Relaxed structures from a DFT study of CoCp(CO)2 adsorbed on α-cristobalite SiO2(101) with 2.4 OSiMe3 and 2.4 OH per nm²

They can include metastable forms and reference structures, such as a clean host or a free molecule. Learned potentials proposed many of the starting structures, and made any amorphous part.

A slab (C12H48O64Si36), relaxed in r2SCAN+rVV10 with the first 40 atoms held:
160
Lattice="12.8567 0 0 -2.0524 12.6918 0 0 0 29" pbc="T T F"
H 7.08 2.814 5
H 3.353 5.987 5
H -0.375 9.16 5
H 8.755 12.333 5
H 1.73 0.184 5.474
H 10.859 3.357 5.474
H 7.132 6.53 5.474
H 3.405 9.703 5.474
O 5.86 1.102 6.332
O 2.133 4.275 6.332
O 11.262 7.448 6.332
O 7.535 10.621 6.332
Si 6.589 2.542 6.355
Si 2.862 5.715 6.355
Si -0.866 8.888 6.355
Si 8.264 12.061 6.355
Si 2.254 0.294 6.843
O 9.267 0.518 6.773
Si 11.383 3.467 6.843
O 5.539 3.691 6.773
Si 7.656 6.64 6.843
O 1.812 6.864 6.773
Si 3.929 9.813 6.843
O 10.941 10.037 6.773
O 0 2.816 6.898
O 9.129 5.989 6.898
O 5.402 9.162 6.898
O 1.675 12.335 6.898
Si 5.232 0.017 7.345
O 2.383 1.84 7.29
Si 1.505 3.19 7.345
O 11.512 5.013 7.29
Si 10.634 6.363 7.345
O 7.785 8.186 7.29
Si 6.907 9.536 7.345
O 4.058 11.358 7.29
O 7.806 2.577 7.414
O 4.078 5.75 7.414
O 0.351 8.923 7.414
O 9.48 12.096 7.414
Si 9.104 1.722 7.835
Si 5.377 4.891 7.847
Si 1.649 8.069 7.839
O 10.41 2.671 7.866
O 6.681 5.845 7.866
O 2.957 9.016 7.865
Si 10.778 11.235 7.854
O -0.774 12.19 7.865
O 5.281 0.634 8.836
O 10.676 7.001 8.828
O 6.937 10.15 8.847
O 1.52 3.801 8.851
O 8.88 1.123 9.31
O 5.181 4.295 9.334
O 1.431 7.486 9.324
O 10.587 10.639 9.345
O 9.611 5.066 10.216
O 2.121 11.405 10.235
Si 4.84 0.185 10.321
O 0.489 1.886 10.302
Si 10.251 6.55 10.317
O 5.88 8.222 10.26
Si 6.511 9.708 10.341
Si 1.124 3.37 10.359
O 11.095 0.577 10.651
O 7.375 3.768 10.732
O 3.634 6.937 10.671
Si 9.597 1.161 10.752
Si 5.863 4.323 10.799
Si 2.138 7.527 10.772
O -0.11 10.097 10.79
Si -1.62 10.668 10.829
O 3.734 1.214 10.884
O 9.139 7.563 10.9
O 5.4 10.719 10.94
O 0.024 4.377 10.991
O 6.111 0.229 11.311
Si 12.549 0.882 11.294
O 9.684 2.671 11.333
O 2.418 3.429 11.323
Si 8.875 4.067 11.259
O 11.536 6.597 11.287
Si 5.104 7.226 11.275
O 7.774 9.755 11.341
Si 1.39 10.424 11.302
O 5.912 5.832 11.391
O 2.209 9.03 11.374
O -1.555 12.18 11.406
O 8.726 0.24 11.737
Si 3.641 2.51 11.847
O 5.002 3.38 11.781
O 1.282 6.594 11.76
O 10.347 9.746 11.809
Si 5.317 12.059 11.847
Si -0.083 5.736 11.866
Si 9.002 8.851 11.876
O 12.446 1.485 12.796
O 8.916 4.679 12.759
O 5.048 7.832 12.779
O 1.431 11.064 12.793
H 12.071 2.364 12.909
H 8.471 5.516 12.921
H 4.664 8.706 12.905
H 1.081 11.951 12.921
O 3.394 1.994 13.349
O -0.305 5.41 13.424
O 8.731 8.335 13.367
H 0.017 8.497 13.439
O 5.141 11.684 13.399
H 7.657 2.125 13.64
H 11.183 8.213 13.85
H 5.969 1.723 13.957
H 3.873 4.963 14.163
C -0.654 8.145 14.227
H 9.883 0.34 14.297
H 6.395 9.865 14.331
C 6.978 1.675 14.37
H 0.931 3.622 14.398
H 6.864 6.046 14.391
H 2.263 6.819 14.53
H 5.248 3.991 14.685
Si -0.168 6.427 14.747
Si 5.441 12.617 14.755
Si 3.184 2.672 14.859
C 4.205 4.231 14.903
Si 8.093 8.128 14.882
H 0.842 1.984 15.045
C 1.368 2.938 15.127
H 8.46 5.63 15.055
C 7.633 6.338 15.113
H -0.556 8.845 15.06
C 6.55 9.136 15.126
C 7.264 12.636 15.143
H 5.67 8.492 15.162
H 7.011 2.302 15.265
C 1.593 6.518 15.339
H 7.667 11.654 15.389
H 10.556 5.636 15.725
H 1.956 5.579 15.751
H 3.388 11.758 15.805
H 4.169 4.716 15.882
H 9.669 9.708 15.941
H 3.317 0.478 15.99
H 9.502 0.603 15.996
H 4.856 1.334 16.124
C 3.775 1.459 16.135
H 1.183 3.341 16.127
C 11.596 5.675 16.051
H 7.182 6.229 16.104
H 1.665 7.279 16.122
H 10.254 8.055 16.134
C 9.36 8.676 16.131
H 6.612 9.678 16.071
C 4.43 11.853 16.116
H 11.916 4.65 16.252
H 4.793 10.854 16.356
H 11.639 6.231 16.991
H 4.457 12.452 17.029
H 3.49 1.808 17.131
H 8.921 8.639 17.131
